Relaxed surfaces of Sr6Sn2O (P21/c)

Miller indices refer to the conventional cell with roughly a = 7.5 Å, b = 7.5 Å, c = 13.0 Å, beta = 125.3°. A slab's termination, or an adsorbate's site, needn't be the most stable one. Unless it was free, the lattice is the bulk crystal's, which may come from another functional.

A (010) slab with CO added as an adsorbate (1 C, 5 O, 8 Sn and 24 Sr atoms), relaxed in r2SCAN with the first 18 atoms held:
38
Lattice="7.4995 0 0 0.0032 10.5648 0 0 0 30.1398" pbc="T T F"
Sr 0.703 10.499 6.607
Sr 1.378 5.349 6.895
Sr 4.056 7.757 7.988
Sr 3.737 2.796 8.123
O 3.501 5.319 8.222
Sn 0.243 2.645 8.438
Sn 0.134 7.897 8.534
Sr 5.803 5.149 9.752
Sr 5.94 0.128 9.933
Sr 2.204 5.461 10.322
Sr 2.058 10.378 10.296
Sn 3.907 2.624 11.764
Sr 0.359 2.575 11.973
Sn 3.851 7.958 12.026
Sr 7.302 7.985 11.997
O 0.08 10.555 11.966
Sr 5.556 0.225 13.522
Sr 5.455 5.064 13.666
Sr 1.693 10.371 13.983
Sr 1.805 5.498 14.146
Sn 0.105 2.651 15.515
O 3.815 5.266 15.629
Sr 3.567 2.756 15.684
Sr 4.064 7.811 15.731
Sn 0.114 7.932 15.778
Sr 5.98 0.229 17.296
Sr 5.944 5.119 17.344
Sr 2.184 5.349 17.849
Sr 2.04 10.481 18.015
Sn 3.966 2.634 19.12
Sn 3.92 7.968 19.227
O 7.283 0.014 19.34
Sr 7.428 7.999 19.297
Sr 0.377 2.573 19.603
C 7.307 5.199 19.581
Sr 5.233 0.048 20.698
O 7.3 4.593 20.761
Sr 5.005 5.292 20.903

A (010) slab (4 O, 8 Sn and 24 Sr atoms), relaxed in r2SCAN with the first 18 atoms held:
36
Lattice="7.4995 0 0 0.0032 10.5648 0 0 0 30.1398" pbc="T T F"
Sr 0.703 10.499 6.607
Sr 1.378 5.349 6.895
Sr 4.056 7.757 7.988
Sr 3.737 2.796 8.123
O 3.501 5.319 8.222
Sn 0.243 2.645 8.438
Sn 0.134 7.897 8.534
Sr 5.803 5.149 9.752
Sr 5.94 0.128 9.933
Sr 2.204 5.461 10.322
Sr 2.058 10.378 10.296
Sn 3.907 2.624 11.764
Sr 0.359 2.575 11.973
Sn 3.851 7.958 12.026
Sr 7.302 7.985 11.997
O 0.08 10.555 11.966
Sr 5.556 0.225 13.522
Sr 5.455 5.064 13.666
Sr 1.707 10.342 13.975
Sr 1.807 5.512 14.118
Sn 0.1 2.673 15.603
Sr 3.543 2.705 15.638
O 3.827 5.271 15.68
Sr 4.115 7.854 15.675
Sn 0.158 7.908 15.882
Sr 5.957 0.193 17.318
Sr 5.81 5.083 17.343
Sr 2.197 5.408 17.719
Sr 2.064 10.428 17.881
Sn 3.887 2.613 19.106
Sn 4.005 7.931 19.207
O 7.259 0.04 19.413
Sr 7.489 8.085 19.496
Sr 0.331 2.469 19.653
Sr 5.139 0.068 20.747
Sr 4.481 5.219 21.034

A (010) slab (4 O, 8 Sn and 24 Sr atoms), relaxed in HSE06+D4 with the first 18 atoms held:
36
Lattice="7.4995 0 0 0.0032 10.5648 0 0 0 30.1398" pbc="T T F"
Sr 0.703 10.499 6.607
Sr 1.378 5.349 6.895
Sr 4.056 7.757 7.988
Sr 3.737 2.796 8.123
O 3.501 5.319 8.222
Sn 0.243 2.645 8.438
Sn 0.134 7.897 8.534
Sr 5.803 5.149 9.752
Sr 5.94 0.128 9.933
Sr 2.204 5.461 10.322
Sr 2.058 10.378 10.296
Sn 3.907 2.624 11.764
Sr 0.359 2.575 11.973
Sn 3.851 7.958 12.026
Sr 7.302 7.985 11.997
O 0.08 10.555 11.966
Sr 5.556 0.225 13.522
Sr 5.455 5.064 13.666
Sr 1.709 10.359 13.944
Sr 1.804 5.491 14.093
Sn 0.104 2.665 15.605
Sr 3.558 2.711 15.613
O 3.824 5.27 15.636
Sr 4.085 7.85 15.611
Sn 0.154 7.908 15.829
Sr 5.938 0.151 17.271
Sr 5.803 5.121 17.298
Sr 2.181 5.407 17.67
Sr 2.051 10.445 17.806
Sn 3.887 2.618 19.045
Sn 3.989 7.937 19.116
O 7.225 0.036 19.366
Sr 7.501 8.099 19.47
Sr 0.27 2.465 19.558
Sr 5.108 0.059 20.673
Sr 4.523 5.236 20.945

A (10-1) slab (4 O, 8 Sn and 24 Sr atoms), relaxed in r2SCAN+rVV10 with the first 14 atoms held:
36
Lattice="7.4101 0 0 0 10.4915 0 0 0 30.2482" pbc="T T F"
Sr 7.399 2.551 12.906
Sn 3.65 7.871 13.245
O 0 0 13.259
Sn 3.76 2.621 13.272
Sr 0.011 7.941 13.611
Sr 1.893 0.252 14.983
Sr 1.988 4.989 15.087
Sr 5.693 0.255 15.161
Sr 5.598 4.993 15.265
Sr 3.716 7.795 16.637
Sn 0.055 2.624 16.976
O 3.705 5.244 16.989
Sn 7.355 7.865 17.003
Sr 3.694 2.694 17.342
Sr 7.032 10.438 7.879
Sr 6.214 5.233 8.165
Sr 3.613 7.69 9.12
Sr 3.704 2.774 9.476
O 4.078 5.264 9.516
Sn 0.003 2.624 9.677
Sn 7.348 7.826 9.828
Sr 1.859 5.356 11.155
Sr 1.73 10.306 11.36
Sr 5.518 10.286 11.535
Sr 5.39 5.437 11.577
Sr 1.813 5.45 18.713
Sr 1.685 10.298 18.671
Sr 5.435 5.429 18.888
Sr 5.564 10.38 19.093
Sn 3.643 7.909 20.42
Sn 3.708 2.62 20.571
O 0.373 10.472 20.732
Sr 7.409 2.47 20.772
Sr 7.318 8.046 21.128
Sr 2.509 0.011 22.083
Sr 3.327 5.297 22.369

A (001) slab (4 O, 8 Sn and 24 Sr atoms), relaxed in r2SCAN+rVV10 with the first 10 atoms held:
36
Lattice="7.4611 0 0 0 14.8202 0 0 0 25.8955" pbc="T T F"
Sr 5.635 1.988 12.946
Sr 5.457 5.598 12.95
Sr 5.635 9.398 12.946
Sr 5.457 13.008 12.95
O 3.733 3.705 13.202
O 3.733 11.115 13.202
Sr 2.008 1.812 13.454
Sr 1.831 5.422 13.458
Sr 2.008 9.222 13.454
Sr 1.831 12.832 13.458
Sr 2.219 0.91 7.507
Sr 1.972 6.09 7.695
Sr 6.13 9.185 8.081
Sr 6.107 13.141 8.066
O 0.118 0.166 8.165
O 0.014 7.256 8.188
Sr 6.032 1.916 8.337
Sr 5.821 5.621 8.432
Sn 3.984 0.041 10.403
Sn 3.922 7.506 10.408
Sr 3.341 11.121 10.437
Sr 0.555 7.594 10.515
Sr 0.59 14.69 10.506
Sr 3.332 3.63 10.608
Sn 0.065 3.81 10.624
Sn 7.388 11.172 10.643
Sn 7.361 3.689 15.425
Sn 3.752 7.36 15.513
Sn 3.723 14.735 15.55
Sr 4.436 11.124 15.79
Sr 3.941 3.724 15.917
Sn 0.324 10.943 15.879
Sr 6.975 7.056 16.131
Sr 6.946 0.435 16.158
Sr 2.265 9.021 17.914
Sr 2.092 13.027 17.879

A (102) slab (8 O, 16 Sn and 48 Sr atoms), relaxed in r2SCAN+rVV10:
72
Lattice="7.4101 0 0 0 24.7162 0 0 0 26.5004" pbc="T T F"
Sr 7.308 4.165 7.465
Sr 3.807 16.523 7.465
Sn 3.886 3.264 8.002
Sn 7.229 15.622 8.002
Sr 1.711 9.436 8.081
Sr 5.645 9.582 8.076
Sr 1.994 21.794 8.081
Sr 5.47 21.94 8.076
Sr 1.997 0.594 8.609
Sr 1.709 12.952 8.609
O 0.015 11.109 8.72
O 3.69 23.467 8.72
Sr 3.725 6.312 8.972
Sr 7.39 18.67 8.972
Sr 5.439 0.62 9.23
Sr 5.676 12.979 9.23
Sn 7.374 6.896 9.379
Sn 3.741 19.254 9.379
Sn 3.675 10.16 10.83
Sn 0.03 22.518 10.83
Sr 2.161 3.713 10.947
Sr 1.544 16.071 10.947
Sr 5.716 4.027 11.023
Sr 5.399 16.385 11.023
Sr 0.145 10.528 11.107
Sr 3.56 22.886 11.107
O 3.779 5.623 11.601
O 7.336 17.982 11.601
Sr 5.385 7.51 12.099
Sr 5.73 19.868 12.099
Sr 1.851 7.173 12.16
Sr 1.854 19.531 12.16
Sr 0.159 0.827 12.456
Sr 3.546 13.185 12.456
Sn 3.913 1.188 12.586
Sn 7.202 13.546 12.586
Sn 0.208 4.415 13.915
Sn 3.497 16.773 13.915
Sr 3.864 4.776 14.044
Sr 7.251 17.134 14.044
Sr 5.559 10.788 14.34
Sr 5.556 23.146 14.34
Sr 2.025 10.45 14.402
Sr 1.68 22.808 14.402
O 3.631 12.337 14.9
O 0.074 24.695 14.9
Sr 7.265 7.432 15.394
Sr 3.85 19.79 15.394
Sr 2.011 1.576 15.477
Sr 1.694 13.934 15.477
Sr 5.866 1.89 15.553
Sr 5.25 14.248 15.553
Sn 3.735 7.801 15.67
Sn 7.38 20.159 15.67
Sn 0.036 11.065 17.121
Sn 3.669 23.423 17.121
Sr 1.734 4.982 17.27
Sr 1.971 17.34 17.27
Sr 3.685 11.649 17.528
Sr 0.02 24.007 17.528
O 7.395 6.852 17.781
O 3.72 19.21 17.781
Sr 5.702 5.009 17.891
Sr 5.414 17.367 17.891
Sr 1.765 8.379 18.424
Sr 5.699 8.525 18.419
Sr 1.94 20.737 18.424
Sr 5.416 20.883 18.419
Sn 0.181 2.338 18.498
Sn 3.524 14.696 18.498
Sr 3.603 1.438 19.036
Sr 0.102 13.796 19.036

A (21-3) slab (8 O, 16 Sn and 48 Sr atoms), relaxed in r2SCAN+rVV10 with the first 28 atoms held:
72
Lattice="12.8445 0 0 -4.2972 14.2215 0 0 0 27.9609" pbc="T T F"
O 6.421 1.958 11.696
O 4.272 9.069 11.696
Sr 4.344 3.403 12.172
Sr 2.183 10.499 12.163
Sr 9.914 6.789 12.438
Sr 0.826 14.082 12.429
Sn 10.731 3.293 12.502
Sn 8.518 10.327 12.455
Sr 7.661 13.686 12.516
Sr 3.073 7.002 12.657
Sr 1.199 2.067 13.91
Sr 7.203 2.279 14.128
Sn 6.386 5.776 14.064
Sr -0.851 9.208 14.138
Sr 5.159 9.604 14.051
Sn 4.301 12.964 14.112
Sr -0.072 5.666 14.394
Sr -2.207 12.792 14.404
O 0 0 14.871
O -2.149 7.111 14.871
Sr 10.755 1.43 15.338
Sr 8.619 8.556 15.348
Sn 4.246 1.258 15.63
Sr 9.399 5.013 15.604
Sr 1.344 11.942 15.614
Sr 3.388 4.618 15.691
Sn 2.161 8.446 15.678
Sr 7.348 12.155 15.832
Sr 6.77 5.912 7.541
Sr 4.345 13.536 7.46
Sr 2.054 3.309 7.81
Sn 8.646 2.654 8.088
Sn 6.491 9.379 8.058
Sr -1.082 13.352 8.06
Sr -0.042 9.938 8.178
Sr 10.933 5.133 8.56
Sr 8.438 12.086 8.606
O -2.061 11.14 8.682
O 0.014 3.804 8.763
Sr 5.617 1.849 9.174
Sr 3.424 8.388 9.162
Sr 9.509 8.918 9.338
Sr 11.768 1.769 9.376
Sn 1.89 12.404 9.438
Sn 4.246 5.196 9.548
Sr 5.399 11.119 10.669
Sn 2.106 0.743 10.833
Sr 0.845 4.59 10.852
Sn -0.044 7.978 10.877
Sr 7.749 4.099 10.976
Sr 8.477 0.612 11.125
Sr -1.474 11.47 11.054
Sr 6.32 7.673 11.152
Sr 0.843 0.618 17.169
Sn 0.189 3.972 17.151
Sr 5.509 7.183 17.171
Sn -2.126 11.075 17.321
Sr 7.738 0.12 17.355
Sr -1.397 7.328 17.424
Sr 6.335 3.881 17.772
Sr 4.274 11.024 17.909
O 2.027 12.241 17.937
O 4.114 5.065 17.958
Sr 0.024 13.651 18.445
Sn 8.518 6.299 18.508
Sr 2.241 6.547 18.496
Sn 6.453 13.793 18.61
Sr 0.84 10.239 18.741
Sr 2.933 3.111 18.957
Sr 10.394 3.147 19.011
Sr 8.217 9.505 19.051
Sr -3.677 13.157 20.334

A (21-3) slab (8 O, 16 Sn and 48 Sr atoms), relaxed in r2SCAN+rVV10 with the first 28 atoms held:
72
Lattice="12.8445 0 0 -4.2972 14.2215 0 0 0 27.9609" pbc="T T F"
O 6.421 1.958 11.696
O 4.272 9.069 11.696
Sr 4.344 3.403 12.172
Sr 2.183 10.499 12.163
Sr 9.914 6.789 12.438
Sr 0.826 14.082 12.429
Sn 10.731 3.293 12.502
Sn 8.518 10.327 12.455
Sr 7.661 13.686 12.516
Sr 3.073 7.002 12.657
Sr 1.199 2.067 13.91
Sr 7.203 2.279 14.128
Sn 6.386 5.776 14.064
Sr -0.851 9.208 14.138
Sr 5.159 9.604 14.051
Sn 4.301 12.964 14.112
Sr -0.072 5.666 14.394
Sr -2.207 12.792 14.404
O 0 0 14.871
O -2.149 7.111 14.871
Sr 10.755 1.43 15.338
Sr 8.619 8.556 15.348
Sn 4.246 1.258 15.63
Sr 9.399 5.013 15.604
Sr 1.344 11.942 15.614
Sr 3.388 4.618 15.691
Sn 2.161 8.446 15.678
Sr 7.348 12.155 15.832
Sr 6.763 5.904 7.536
Sr 4.334 13.55 7.453
Sr 2.054 3.318 7.799
Sn 8.643 2.664 8.085
Sn 6.494 9.363 8.051
Sr -1.086 13.362 8.057
Sr -0.044 9.943 8.167
Sr 10.941 5.146 8.547
Sr 8.436 12.084 8.583
O -2.066 11.146 8.677
O 0.013 3.809 8.756
Sr 5.613 1.851 9.173
Sr 3.417 8.383 9.16
Sr 9.512 8.922 9.338
Sr 11.768 1.773 9.368
Sn 1.891 12.406 9.433
Sn 4.245 5.195 9.551
Sr 5.402 11.116 10.664
Sn 2.109 0.742 10.839
Sr 0.842 4.585 10.848
Sn -0.04 7.974 10.867
Sr 7.748 4.1 10.979
Sr -1.482 11.476 11.047
Sr 8.475 0.613 11.125
Sr 6.32 7.674 11.154
Sn 0.206 3.932 17.139
Sn -2.008 10.966 17.133
Sr 0.824 0.537 17.205
Sr 5.497 7.248 17.206
Sr 7.63 0.184 17.397
Sr -1.399 7.35 17.391
Sr 6.366 3.957 17.79
Sr 4.284 11.095 17.901
O 2 12.24 17.946
O 4.122 5.074 17.956
Sn 8.513 6.422 18.496
Sr 2.213 6.479 18.494
Sr -0.076 13.545 18.485
Sn 6.397 13.825 18.606
Sr 0.889 10.175 18.675
Sr 3.014 3.049 18.897
Sr 10.383 3.212 18.994
Sr 8.373 9.734 19.052
Sr -4.032 13.856 20.778

A (12-1) slab (16 O, 32 Sn and 96 Sr atoms), relaxed in r2SCAN+rVV10:
144
Lattice="16.6608 0 0 0.0079 20.983 0 0 0 28.6737" pbc="T T F"
Sr 10.682 13.117 7.315
Sr 10.802 2.794 7.35
Sr 0.386 2.156 8.035
O 11.668 4.717 7.956
Sn 3.693 2.447 8.099
Sr 0.41 12.709 8.092
Sn 3.704 12.961 8.119
Sr 6.339 0.319 8.177
Sr 6.354 10.84 8.18
Sr 6.15 4.856 8.446
Sr 6.174 15.378 8.463
Sr 13.769 4.856 8.73
Sr 13.941 15.4 8.866
Sr 14.06 0.275 8.956
Sr 14.05 10.81 8.96
O 16.546 0.105 9.405
O 16.544 10.634 9.409
Sr 10.371 5.825 9.474
Sn 8.302 2.612 9.617
Sn 7.86 8 9.567
Sr 16.449 8.115 9.568
Sn 8.327 13.146 9.634
Sn 7.902 18.415 9.598
Sr 16.46 18.582 9.577
Sr 10.346 16.222 9.711
Sr 10.364 10.173 9.945
Sr 10.36 20.643 9.92
Sr 2.576 4.9 10.025
Sr 2.403 0.175 10.093
Sr 2.401 10.675 10.108
Sr 2.57 15.41 10.061
Sn 13.314 7.917 10.786
Sn 13.293 18.331 10.767
O 4.931 5.189 11.033
Sr 4.994 7.718 10.985
Sr 5.001 18.209 10.999
O 4.919 15.689 11.073
Sn 13.414 2.565 11.346
Sr 5 2.666 11.258
Sn 13.373 13.121 11.319
Sr 4.993 13.176 11.283
Sr 16.101 0.547 11.848
Sr 16.07 11.064 11.846
Sr 7.331 5.177 11.938
Sr 7.443 0.076 12.02
Sr 16.001 4.745 11.97
Sr 7.436 10.566 12.021
Sr 16.031 15.255 12.045
Sr 7.299 15.673 12.011
Sr 10.191 2.569 12.295
Sn 1.7 7.835 12.324
Sn 1.697 18.322 12.314
Sr 10.173 13.065 12.355
O 9.953 10.47 12.566
O 9.967 20.955 12.559
Sr 9.658 7.946 12.752
Sr 9.647 18.436 12.79
Sn 1.841 2.635 12.922
Sn 1.838 13.123 12.936
Sr 12.623 5.509 13.112
Sr 12.463 10.235 13.124
Sr 12.471 20.699 13.091
Sr 12.62 15.991 13.196
Sr 3.956 5.435 13.392
Sr 3.933 15.94 13.424
Sr 3.874 10.215 13.64
Sr 3.86 20.687 13.644
Sr 15.404 7.778 13.936
Sr 15.418 18.265 13.982
O 14.965 5.247 14.306
Sn 6.498 7.862 14.28
Sn 6.487 18.347 14.309
Sn 6.795 2.634 14.365
Sn 6.784 13.119 14.394
O 14.978 15.734 14.368
Sr 14.525 2.716 14.691
Sr 14.539 13.203 14.738
Sr 9.422 0.294 15.029
Sr 9.408 10.766 15.034
Sr 9.349 5.041 15.25
Sr 9.326 15.546 15.282
Sr 0.662 4.99 15.478
Sr 0.819 10.746 15.55
Sr 0.811 0.282 15.582
Sr 0.659 15.472 15.562
Sn 11.444 7.858 15.737
Sn 11.441 18.347 15.752
Sr 3.635 2.545 15.884
Sr 3.623 13.035 15.921
O 3.315 0.026 16.114
O 3.329 10.511 16.107
Sr 3.108 7.916 16.319
Sn 11.585 2.659 16.36
Sn 11.582 13.146 16.35
Sr 3.091 18.412 16.378
Sr 13.911 5.726 16.629
Sr 5.983 5.308 16.663
Sr 5.846 10.416 16.653
Sr 5.951 15.804 16.736
Sr 13.941 16.237 16.703
Sr 5.839 20.905 16.654
Sr 13.873 9.917 16.828
Sr 13.842 20.434 16.826
Sn 16.528 18.416 17.328
Sr 8.289 7.805 17.391
Sn 16.569 7.861 17.355
Sr 8.282 18.316 17.416
O 8.363 5.292 17.601
O 8.351 15.792 17.641
Sr 8.281 2.773 17.674
Sr 8.288 13.263 17.688
Sn 16.65 2.65 17.907
Sn 16.629 13.064 17.887
Sr 10.712 5.571 18.612
Sr 10.881 10.307 18.566
Sr 10.706 16.081 18.649
Sr 10.878 20.807 18.581
Sr 2.918 10.808 18.728
Sr 2.922 0.338 18.754
Sr 2.936 4.759 18.963
Sn 4.955 7.836 19.04
Sr 13.483 2.399 19.097
Sn 5.38 2.566 19.076
Sr 13.494 12.866 19.105
Sn 5.422 12.982 19.107
Sn 4.98 18.369 19.057
Sr 2.911 15.157 19.2
O 13.398 10.347 19.265
O 13.397 20.876 19.269
Sr 15.893 10.172 19.714
Sr 15.883 20.706 19.718
Sr 16.002 5.582 19.807
Sr 16.174 16.125 19.944
Sr 7.108 5.603 20.21
Sr 7.132 16.126 20.228
Sr 6.928 10.142 20.493
Sr 6.943 20.663 20.497
Sn 9.578 8.02 20.555
Sr 12.872 8.272 20.582
Sn 9.589 18.534 20.575
Sr 12.896 18.825 20.639
O 1.614 16.264 20.718
Sr 2.479 18.187 21.324
Sr 2.6 7.864 21.359

A (014) slab (10 O, 20 Sn and 60 Sr atoms), relaxed in r2SCAN+rVV10 with the first 36 atoms held:
90
Lattice="7.4611 0 0 0.0044 31.4424 0 0 0 27.3422" pbc="T T F"
Sr 5.737 22.825 11.437
Sr 2.004 7.028 11.464
Sn 3.716 13.043 11.847
O 7.461 20.956 11.831
Sr 0.353 28.782 11.766
Sn 3.745 28.87 11.814
Sr 7.108 13.13 11.895
Sr 5.453 3.443 12.198
Sr 1.724 19.088 12.225
Sr 5.559 19.423 12.645
Sr 1.826 3.446 12.736
Sr 4.082 9.589 12.995
Sn 7.449 25.376 13.046
O 3.728 1.742 13.067
Sn 0.012 9.552 13.088
Sr 3.379 25.338 13.139
Sr 5.631 0.038 13.398
Sr 1.902 15.504 13.489
Sr 2.004 0.042 13.936
Sr 5.737 15.839 13.909
Sr 0.353 21.797 14.239
Sn 3.716 6.057 14.32
O 7.461 13.971 14.303
Sn 3.745 21.884 14.287
Sr 7.108 6.145 14.368
Sr 1.724 12.102 14.697
Sr 5.457 27.9 14.67
Sr 5.559 12.438 15.118
Sr 1.831 27.903 15.208
Sr 4.082 2.604 15.468
Sn 7.449 18.39 15.519
O 3.733 26.199 15.54
Sn 0.012 2.566 15.56
Sr 3.379 18.353 15.611
Sr 5.635 24.495 15.871
Sr 1.902 8.518 15.961
Sr 5.106 1.989 7.737
Sr 2.495 17.583 7.776
Sr 4.005 22.814 7.819
Sr 3.502 7.206 7.961
Sr 5.93 14.872 8.007
O 3.805 15.759 8.395
Sn 0.145 7.81 8.491
Sn 7.321 23.537 8.462
Sr 1.516 29.842 8.487
Sr 0.408 4.426 9.028
Sr 2.272 14.071 9.028
Sr 5.495 29.652 9.125
Sr 7.128 20.179 9.281
O 0.003 28.138 9.436
Sr 1.693 26.197 9.472
Sn 3.722 4.347 9.604
Sr 5.53 10.344 9.592
Sn 3.725 20.024 9.668
Sr 5.766 26.227 9.963
Sr 1.849 10.232 10.15
Sn 7.255 0.874 10.419
Sn 0.23 16.526 10.54
O 3.797 8.75 10.606
Sr 4.268 16.641 10.599
Sr 3.234 0.981 10.662
Sr 5.619 7.034 11.008
Sr 1.816 22.569 11.034
Sr 5.707 8.777 16.34
Sr 2.051 24.466 16.369
Sr 0.5 14.754 16.71
O 7.414 6.934 16.756
Sr 6.929 30.485 16.773
Sn 3.947 14.927 16.907
Sn 3.503 30.513 16.878
Sr 1.823 5.392 17.303
Sr 5.388 21.011 17.311
Sr 5.605 5.433 17.732
Sn 7.423 11.428 17.747
Sn 7.429 27.071 17.738
O 3.742 19.033 17.932
Sr 2.015 20.894 17.98
Sr 4.061 26.973 18.092
Sr 5.767 17.606 18.242
Sr 1.511 1.551 18.335
Sr 3.318 11.301 18.324
Sn 3.611 7.934 18.872
Sn 3.916 23.596 18.927
Sr 2.318 17.274 18.951
O 7.397 31.355 18.983
Sr 5.299 0.894 19.295
Sr 0.245 8.583 19.451
Sr 6.024 13.795 19.61
Sr 7.196 24.306 19.564
Sr 1.199 29.507 19.614

A (22-3) slab (10 O, 20 Sn and 60 Sr atoms), relaxed in r2SCAN+rVV10 with the first 32 atoms held:
90
Lattice="10.5156 0 0 5.3001 21.6332 0 0 0 28.3398" pbc="T T F"
O 5.259 5.088 11.896
Sr 5.402 15.64 11.902
Sr 10.417 16.171 11.891
Sr 7.817 4.813 11.959
Sr 5.518 7.621 12.283
Sn 7.881 18.463 12.487
Sn 13.12 18.454 12.504
Sr 10.276 7.641 12.8
Sr 2.563 9.958 12.99
O 10.519 10.177 13.171
Sr 10.412 20.732 13.178
Sr 5.41 21.255 13.164
Sr 7.959 10.396 13.352
Sr 10.762 12.713 13.543
Sn 7.918 1.9 13.838
Sn 2.641 1.89 13.855
Sr 5.004 12.733 14.06
Sr 5.12 4.714 14.44
O 5.262 15.265 14.446
Sr 13.221 15.541 14.383
Sr 10.621 4.183 14.452
Sr 7.82 14.99 14.509
Sr 5.521 17.798 14.833
Sn 2.584 7.007 15.037
Sn 7.822 6.998 15.054
Sr 10.279 17.818 15.349
Sr 13.081 20.135 15.54
Sr 5.115 9.275 15.728
Sr 10.629 9.799 15.714
O 10.522 20.354 15.721
Sr 7.962 20.573 15.902
Sr 5.465 1.257 16.093
Sr 10.554 1.903 7.436
Sr 5.376 1.595 7.751
Sr 5.946 9.272 7.864
Sr 6.095 13.593 8.307
Sr 2.861 11.43 8.382
O 5.223 11.419 8.352
Sn 2.695 3.212 8.941
Sn 7.999 3.279 8.941
Sr 10.174 14.114 8.866
Sr 10.483 6.065 9.023
Sr 5.343 5.542 9.247
Sr 8.12 17.041 9.202
Sr 13.101 16.084 9.307
O 10.59 16.517 9.483
Sr 11.047 19.014 9.666
Sn 2.931 8.372 9.931
Sn 7.963 8.129 10.21
Sr 5.006 19.263 10.152
Sr 7.788 21.536 10.328
Sr 10.258 10.475 10.484
Sr 8.053 0.39 10.697
Sr 5.486 11.107 10.749
O 0.022 0.005 10.792
Sr 10.773 2.549 11.116
Sn 13.194 13.348 11.301
Sn 7.993 13.395 11.4
Sr 5.025 2.607 11.499
Sr 2.723 5.42 11.798
Sr 10.352 1.243 16.517
Sn 7.934 12.097 16.504
Sn 13.152 12.122 16.502
O 10.536 3.706 16.844
Sr 8.033 3.833 16.901
Sr 10.581 14.424 16.894
Sr 5.213 15.02 17.032
Sr 2.496 3.467 17.067
Sn 13.042 17.115 17.431
Sr 10.64 6.113 17.642
Sn 7.901 17.182 17.626
Sr 5.202 6.345 17.999
O 5.239 8.938 18.145
Sr 7.741 8.557 18.318
Sr 10.735 20.193 18.37
Sn 7.827 0.751 18.529
Sr 5.368 11.337 18.604
Sr 15.171 19.627 18.566
Sr 2.815 8.678 18.748
Sn 2.487 0.495 18.797
Sr 10.386 11.667 19.104
O 10.552 14.176 19.341
Sr 13.086 14.07 19.459
Sr 7.99 14.4 19.56
Sn 7.928 5.416 19.711
Sr 10.717 16.661 19.73
Sr 10.436 2.95 19.844
Sn 2.649 5.319 19.754
Sr 5.328 2.846 19.969
Sr 7.823 19.236 20.488

A (12-1) slab (8 O, 16 Sn and 48 Sr atoms), relaxed in r2SCAN+rVV10 with the first 30 atoms held:
72
Lattice="10.4915 0 0 -0.0063 16.6608 0 0 0 28.63" pbc="T T F"
Sr 10.234 15.958 11.822
Sr 5.496 7.376 11.947
Sr 10.233 7.511 11.986
Sr 5.496 15.908 11.953
Sr 7.938 10.289 12.511
Sn 2.621 1.635 12.622
Sn 7.871 1.661 12.733
O -0.003 9.978 12.678
Sr 2.547 9.668 12.844
Sr 4.989 4.049 13.402
Sr 0.252 12.446 13.369
Sr 4.99 12.581 13.409
Sr 0.252 3.998 13.534
Sr 2.69 15.288 14.19
Sn 2.624 6.6 14.293
O 5.241 14.967 14.337
Sn 7.865 6.674 14.381
Sr 7.792 14.647 14.484
Sr 10.237 9.276 15.14
Sr 5.499 0.693 15.265
Sr 10.236 0.828 15.304
Sr 5.5 9.225 15.271
Sr 7.941 3.606 15.83
Sn 2.617 11.613 15.941
O 0 3.296 15.996
Sn 7.868 11.639 16.052
Sr 2.551 2.985 16.163
Sr 0.255 5.763 16.688
Sr 4.993 5.899 16.727
Sr 4.986 14.027 16.721
Sr 7.689 10.893 7.526
O 5.701 11.68 8.022
Sn 8.016 3.664 8.137
Sr 10.125 6.39 8.204
Sr 5.624 6.208 8.459
Sr 8.132 0.311 8.624
Sr 5.493 13.776 8.757
Sr 10.374 14.11 8.862
O 10.481 16.55 9.45
Sn 2.447 7.975 9.612
Sr 4.675 10.413 9.625
Sr 2.48 16.547 9.583
Sn 7.844 8.369 9.702
Sr 10.446 2.419 10.01
Sr 5.435 2.644 10.032
Sr 0.276 10.487 10.09
Sr 2.761 5.147 11.011
Sn 2.597 13.415 10.989
O 5.271 4.967 11.061
Sr 7.8 4.877 11.231
Sn 7.976 13.428 11.189
Sr 0.448 13.98 16.864
Sr 2.703 8.381 17.45
O 5.219 8.315 17.592
Sr 7.727 8.118 17.679
Sn 7.876 16.534 17.725
Sn 2.645 16.593 17.71
Sr 10.118 2.78 18.599
Sr 0.118 10.831 18.642
Sr 5.059 10.626 18.652
Sr 5.726 2.827 18.84
Sn 2.641 4.852 18.998
Sr 8.067 13.317 18.985
Sn 7.937 5.242 19.054
O 0.06 13.377 19.229
Sr 0.037 15.794 19.842
Sr 5.218 15.929 19.918
Sr 2.376 12.954 20.158
Sr 4.856 7.003 20.276
Sr 0.354 6.888 20.445
Sn 2.515 9.592 20.565
Sr 2.605 2.124 20.867
